Relaxed surfaces of GeSn2 (P42/ncm)

Miller indices refer to the conventional cell with roughly a = 6.0 Å, c = 10.7 Å. A slab's termination, or an adsorbate's site, needn't be the most stable one. Unless it was free, the lattice is the bulk crystal's, which may come from another functional.

A (001) slab (4 Ge and 8 Sn atoms), relaxed in r2SCAN:
12
Lattice="5.9424 0 0 0 5.9424 0 0 0 22.6269" pbc="T T F"
Sn 3.188 5.723 6.689
Sn 5.115 3.796 7.685
Ge 4.377 1.413 8.563
Ge 1.556 4.534 8.563
Sn 0.441 0.497 10.064
Sn 2.472 2.528 10.064
Sn 3.444 3.437 12.575
Sn 5.475 5.468 12.575
Ge 4.36 1.43 14.077
Ge 1.539 4.552 14.077
Sn 0.801 2.168 14.955
Sn 2.727 0.242 15.95

A (102) slab (12 Ge and 24 Sn atoms), relaxed in r2SCAN:
36
Lattice="5.9424 0 0 0 16.0829 0 0 0 24.2891" pbc="T T F"
Sn 0.666 2.683 7.005
Sn 2.305 10.725 7.005
Sn 3.559 6.423 7.657
Sn 5.354 14.465 7.657
Ge 4.821 0.91 7.796
Ge 4.093 8.952 7.796
Sn 2.378 1.091 8.81
Sn 5.538 4.7 8.78
Sn 0.593 9.132 8.81
Sn 3.375 12.742 8.78
Ge 1.408 6.61 9.152
Ge 1.563 14.651 9.152
Ge 4.396 4.369 11.155
Ge 4.518 12.41 11.155
Sn 3.372 1.945 11.356
Sn 5.541 9.986 11.356
Sn 2.427 6.125 11.564
Sn 0.544 14.167 11.564
Sn 5.398 0.434 12.725
Sn 3.515 8.476 12.725
Sn 0.401 4.615 12.933
Sn 2.57 12.656 12.933
Ge 1.425 2.191 13.134
Ge 1.546 10.232 13.134
Ge 4.534 7.991 15.137
Ge 4.379 16.033 15.137
Sn 2.567 1.859 15.509
Sn 5.349 5.469 15.479
Sn 0.404 9.901 15.509
Sn 3.564 13.51 15.479
Ge 1.85 5.649 16.493
Ge 1.122 13.691 16.493
Sn 0.588 0.136 16.632
Sn 2.383 8.178 16.632
Sn 3.638 3.876 17.284
Sn 5.276 11.918 17.284

A (210) slab (16 Ge and 32 Sn atoms), relaxed in r2SCAN:
48
Lattice="10.8358 0 0 0 13.2875 0 0 0 24.4836" pbc="T T F"
Ge 2.697 4.316 7.2
Ge 7.489 4.109 7.339
Sn 1.215 12.552 7.652
Sn 3.906 6.489 8.051
Sn 5.051 3.317 8.186
Sn 0.189 9.914 8.394
Ge 8.562 8.472 8.614
Sn 6.684 6.26 8.819
Ge 2.518 8.631 8.776
Sn 9.995 0.556 9.142
Sn 9.353 3.322 9.262
Sn 6.963 10.468 9.391
Sn 1.209 4.521 9.542
Sn 4.13 10.38 9.999
Ge 2.679 12.65 9.951
Sn 4.214 1.545 10.294
Ge 8.072 12.609 10.464
Sn 1.271 7.214 10.703
Sn 9.607 8.57 11.14
Ge 2.657 3.327 11.492
Ge 8.088 3.34 11.596
Sn 6.677 5.577 11.631
Sn 6.61 1.126 11.761
Sn 9.582 11.259 12.231
Sn 1.253 12.659 12.252
Sn 4.226 9.504 12.723
Sn 4.159 5.053 12.853
Ge 2.747 7.29 12.887
Ge 8.178 7.303 12.992
Sn 1.229 2.06 13.343
Sn 9.565 3.416 13.781
Ge 2.764 11.308 14.019
Sn 6.622 9.085 14.19
Sn 6.706 0.25 14.484
Ge 8.157 11.268 14.532
Sn 9.626 6.109 14.941
Sn 3.873 0.162 15.093
Sn 1.483 7.308 15.221
Sn 0.84 10.074 15.341
Ge 8.318 1.999 15.708
Sn 4.152 4.37 15.665
Ge 2.274 2.159 15.87
Sn 10.647 0.716 16.089
Sn 5.785 7.313 16.297
Sn 6.929 4.141 16.432
Sn 9.621 11.365 16.831
Ge 3.346 6.521 17.145
Ge 8.139 6.314 17.284

A (103) slab (16 Ge and 32 Sn atoms), relaxed in r2SCAN:
48
Lattice="5.9424 0 0 0 20.8619 0 0 0 27.0904" pbc="T T F"
Ge 4.321 0.238 7.166
Sn 5.136 18.659 7.831
Sn 3.273 16.429 7.885
Sn 3.312 5.423 8.306
Sn 0.102 1.493 8.683
Ge 1.619 18.359 8.888
Sn 2.251 9.748 9.07
Sn 2.508 0 9.165
Ge 3.977 7.73 9.427
Sn 5.416 4.038 9.744
Ge 1.579 5.539 10.403
Ge 4.415 16.028 10.352
Sn 0.457 7.966 10.573
Sn 5.185 13.545 10.736
Sn 3.267 11.455 11.19
Sn 0.506 17.553 11.174
Sn 3.458 0.541 11.787
Ge 4.469 2.977 12.016
Ge 1.532 13.336 12.009
Sn 2.519 15.8 12.225
Sn 2.469 4.594 12.719
Sn 5.514 19.676 12.823
Sn 5.484 8.364 13.257
Ge 4.42 10.789 13.502
Ge 1.523 0.467 13.588
Sn 0.459 2.892 13.833
Sn 0.429 12.442 14.267
Sn 3.473 6.663 14.371
Sn 3.423 16.318 14.865
Ge 1.473 8.28 15.074
Ge 4.41 18.782 15.082
Sn 2.484 10.715 15.303
Sn 5.437 14.565 15.916
Sn 2.675 20.663 15.901
Sn 0.757 18.574 16.354
Sn 5.485 3.29 16.517
Ge 4.363 5.717 16.687
Ge 1.528 16.091 16.739
Sn 0.527 7.218 17.347
Ge 1.966 3.526 17.663
Sn 3.434 11.257 17.925
Sn 3.692 1.508 18.02
Ge 4.324 13.759 18.203
Sn 5.841 9.763 18.407
Sn 2.63 5.833 18.785
Sn 2.669 15.69 19.206
Sn 0.807 13.459 19.26
Ge 1.621 11.018 19.925
